Relaxed structures: Pnma YAlO3(100) on Pnma YFeO3(100)

1 cell of YAlO3(100) on 1 of YFeO3(100), with [001] along [001]; the film is strained by +2.8% and +1.7% in the plane and −1.5% along its normal. The learned potential PET-MAD placed the film on the substrate, for up to three pairs of terminations. DFT then relaxed up to 6 Å on each side of the interface, with the rest of the substrate held and the rest of the film rigid, and the same atoms of each slab alone.

The interface (14 Al, 16 Fe, 90 O and 30 Y atoms), relaxed in r2SCAN+rVV10:
150
Lattice="5.2531 0 0 0 7.5678 0 0 0 53.76" pbc="T T F"
O 4.383 0.147 7.094
O 4.384 3.639 7.093
O 2.104 1.893 7.708
Y 5.132 5.677 7.716
O 2.956 5.675 8.039
Fe 2.768 0.129 8.064
Fe 2.768 3.657 8.064
Y 5.227 1.895 8.192
O 1.089 4.178 9.036
O 1.091 7.174 9.035
O 3.648 0.385 9.741
O 3.651 3.394 9.738
Y 2.499 5.676 10.332
O 0.587 1.892 10.49
Fe 0.037 0.031 10.717
Fe 0.037 3.754 10.718
O 4.733 5.676 10.837
Y 2.74 1.891 11.132
O 1.603 4.21 11.842
O 1.602 7.141 11.842
O 4.244 0.429 12.407
O 4.244 3.355 12.407
Y 0.099 5.676 13.108
O 2.045 1.892 13.283
Fe 2.627 0 13.5
Fe 2.627 3.784 13.5
O 3.208 5.676 13.717
Y 5.154 1.892 13.892
O 1.009 4.213 14.593
O 1.009 7.139 14.593
O 3.636 0.429 15.201
O 3.636 3.355 15.201
Y 2.527 5.676 15.902
O 0.582 1.892 16.077
Fe 0 0 16.294
Fe 0 3.784 16.294
O 4.672 5.676 16.511
Y 2.726 1.892 16.686
O 1.617 4.213 17.387
O 1.617 7.139 17.387
O 4.244 0.429 17.995
O 4.244 3.355 17.995
Y 0.099 5.676 18.696
O 2.045 1.892 18.871
Fe 2.627 0 19.088
Fe 2.627 3.784 19.088
O 3.208 5.676 19.305
Y 5.154 1.892 19.48
O 1.009 4.213 20.181
O 1.009 7.139 20.181
O 3.636 0.429 20.79
O 3.636 3.355 20.79
Y 2.527 5.676 21.49
O 0.582 1.892 21.665
Fe 0 0 21.882
Fe 0 3.784 21.882
O 4.672 5.676 22.099
Y 2.726 1.892 22.275
O 1.617 4.213 22.975
O 1.617 7.139 22.975
O 4.246 0.432 23.565
O 4.246 3.352 23.565
Y 0.106 5.676 24.275
O 2.05 1.892 24.455
Fe 2.636 3.793 24.656
Fe 2.636 7.559 24.656
O 3.217 5.676 24.889
Y 5.159 1.892 25.034
O 1.025 4.215 25.748
O 1.025 7.137 25.748
O 3.655 0.432 26.314
O 3.655 3.352 26.314
Y 2.538 5.676 27.09
O 0.556 1.892 27.252
Fe 5.251 3.796 27.407
Fe 5.25 7.557 27.407
O 4.713 5.676 27.629
Y 2.722 1.893 27.778
O 1.632 4.168 28.54
O 1.631 7.184 28.54
O 4.159 0.393 29.053
O 4.159 3.392 29.053
Y 0.078 5.676 29.845
O 2.157 1.893 30.013
Al 2.645 3.799 30.113
Al 2.645 7.554 30.113
O 3.113 5.676 30.263
Y 5.2 1.893 30.38
O 1.097 4.127 31.176
O 1.097 7.226 31.176
O 3.725 0.345 31.642
O 3.726 3.44 31.642
Y 2.584 5.677 32.494
O 0.451 1.893 32.628
Al 0.005 3.79 32.717
Al 0.005 7.563 32.718
O 4.822 5.676 32.827
Y 2.689 1.893 32.952
O 1.535 4.124 33.803
O 1.534 7.228 33.804
O 4.161 0.337 34.24
O 4.161 3.448 34.24
Y 0.068 5.677 35.091
O 2.185 1.892 35.221
Al 2.633 0.001 35.327
Al 2.633 3.784 35.327
O 3.08 5.676 35.433
Y 5.197 1.893 35.562
O 1.104 4.129 36.419
O 1.106 7.223 36.422
O 3.731 0.345 36.848
O 3.731 3.44 36.847
Y 2.57 5.677 37.705
O 0.453 1.893 37.835
Al 0.006 0.001 37.941
Al 0.006 3.784 37.941
O 4.812 5.676 38.047
Y 2.695 1.893 38.177
O 1.535 4.129 39.033
O 1.533 7.223 39.036
O 4.161 0.346 39.461
O 4.161 3.44 39.462
Y 0.068 5.677 40.319
O 2.185 1.892 40.449
Al 2.633 0.001 40.555
Al 2.633 3.784 40.555
O 3.08 5.676 40.661
Y 5.197 1.893 40.791
O 1.104 4.129 41.647
O 1.106 7.223 41.65
O 3.746 0.344 42.081
O 3.746 3.44 42.082
Y 2.585 5.677 42.91
O 0.438 1.892 43.132
Al 0.002 3.811 43.197
Al 0.002 7.541 43.196
O 4.811 5.676 43.296
Y 2.751 1.892 43.439
O 1.566 4.117 44.171
O 1.563 7.233 44.173
O 4.152 0.304 44.787
O 4.152 3.479 44.786
O 2.381 1.891 45.711
Al 2.512 3.889 45.697
Y 0.061 5.679 45.675
Al 2.511 7.463 45.698
O 3.074 5.675 45.935
Y 0.202 1.894 45.993
O 0.987 3.899 46.696
O 0.986 7.456 46.699

The strained slab of Pnma YAlO3(100) alone (14 Al, 42 O and 14 Y atoms), relaxed in r2SCAN+rVV10:
70
Lattice="5.2531 0 0 0 7.5678 0 0 0 30.72" pbc="T T F"
O 4.284 0.117 6.624
O 4.284 3.67 6.623
Y 5.07 5.678 7.329
O 2.206 1.893 7.375
Al 2.766 0.11 7.615
Y 5.222 1.894 7.621
Al 2.766 3.677 7.615
O 2.888 5.677 7.596
O 1.122 4.081 8.51
O 1.122 7.272 8.511
O 3.704 0.33 9.145
O 3.704 3.455 9.144
Y 2.527 5.678 9.863
O 0.453 1.893 10.007
Al 0.017 0.03 10.111
Al 0.017 3.757 10.111
O 4.84 5.677 10.143
Y 2.677 1.893 10.401
O 1.53 4.123 11.204
O 1.53 7.231 11.205
O 4.179 0.328 11.675
O 4.179 3.458 11.674
Y 0.067 5.677 12.504
O 2.183 1.893 12.634
Al 2.631 0.001 12.74
Al 2.631 3.785 12.74
O 3.078 5.677 12.846
Y 5.195 1.894 12.976
O 1.103 4.13 13.832
O 1.104 7.224 13.835
O 3.729 0.346 14.261
O 3.729 3.441 14.261
Y 2.569 5.677 15.118
O 0.452 1.893 15.248
Al 0.005 0.002 15.354
Al 0.004 3.785 15.354
O 4.81 5.677 15.46
Y 2.693 1.893 15.59
O 1.533 4.13 16.446
O 1.531 7.224 16.449
O 4.159 0.346 16.874
O 4.159 3.441 16.875
Y 0.067 5.677 17.733
O 2.183 1.893 17.862
Al 2.631 0.001 17.968
Al 2.631 3.785 17.968
O 3.078 5.677 18.074
Y 5.195 1.894 18.204
O 1.103 4.13 19.06
O 1.104 7.224 19.063
O 3.745 0.345 19.494
O 3.745 3.441 19.495
Y 2.584 5.678 20.323
O 0.437 1.893 20.545
Al 0.001 3.811 20.61
Al 0 7.542 20.61
O 4.809 5.677 20.71
Y 2.749 1.893 20.852
O 1.564 4.118 21.584
O 1.562 7.234 21.586
O 4.15 0.305 22.2
O 4.15 3.48 22.199
O 2.379 1.892 23.124
Al 2.51 3.89 23.11
Y 0.059 5.68 23.088
Al 2.51 7.463 23.111
O 3.073 5.676 23.348
Y 0.201 1.895 23.407
O 0.985 3.9 24.11
O 0.984 7.457 24.112
